Relaxed structures from a DFT study of gaseous RuS; name: ruthenium monosulfide

They can include metastable forms and fragments. An ion may have rearranged or come apart. Learned potentials proposed many of the starting structures.

The neutral form of RuS (1 Ru and 1 S atoms, quintet), relaxed in ωB97X-D3(BJ):
2
pbc="F F F"
Ru 0.795 -0.272 -0.598
S -0.795 0.272 0.598

The cation of RuS (1 Ru and 1 S atoms, charge +1, sextet), relaxed in ωB97X-D3(BJ):
2
pbc="F F F"
Ru 0.789 -0.285 -0.632
S -0.789 0.285 0.632

The anion of RuS (1 Ru and 1 S atoms, charge -1, quartet), relaxed in ωB97X-D3(BJ):
2
pbc="F F F"
Ru 0.787 -0.284 -0.63
S -0.787 0.284 0.63
